Relaxed crystal structures

Ba4Nd4Zn3PtO15 (P63mc), relaxed in r2SCAN+rVV10:
{"group": "P6_3mc", "cell": {"a": 11.698, "c": 6.766}, "sites": [["Ba", "2b", "1/3", "2/3", 0], ["Ba", "6c", 0.1723, 0.8277, 0.3154], ["Nd", "2a", 0, 0, 0.4855], ["Nd", "6c", 0.4766, 0.5234, 0.6634], ["Zn", "6c", 0.1712, 0.8288, 0.8316], ["Pt", "2b", "1/3", "2/3", 0.4763], ["O", "6c", 0.0846, 0.9154, 0.7183], ["O", "6c", 0.2509, 0.7491, 0.6484], ["O", "6c", 0.4163, 0.5837, 0.316], ["O", "12d", 0.0577, 0.3938, 0.9613]]}

La2PtO4 (Cmce), relaxed in r2SCAN+rVV10:
{"group": "Cmce", "cell": {"a": 13.029, "b": 5.694, "c": 5.692}, "sites": [["La", "8d", 0.3458, 0, 0], ["Pt", "4a", 0, 0, 0], ["O", "8e", 0.25, 0.2429, 0.25], ["O", "8f", 0, 0.1956, 0.6956]]}

La2PtO4 (I4/mmm), relaxed in r2SCAN+rVV10:
{"group": "I4/mmm", "cell": {"a": 4.052, "c": 12.614}, "sites": [["La", "4e", 0, 0, 0.3484], ["Pt", "2a", 0, 0, 0], ["O", "4c", 0, 0.5, 0], ["O", "4d", 0, 0.5, 0.25]]}
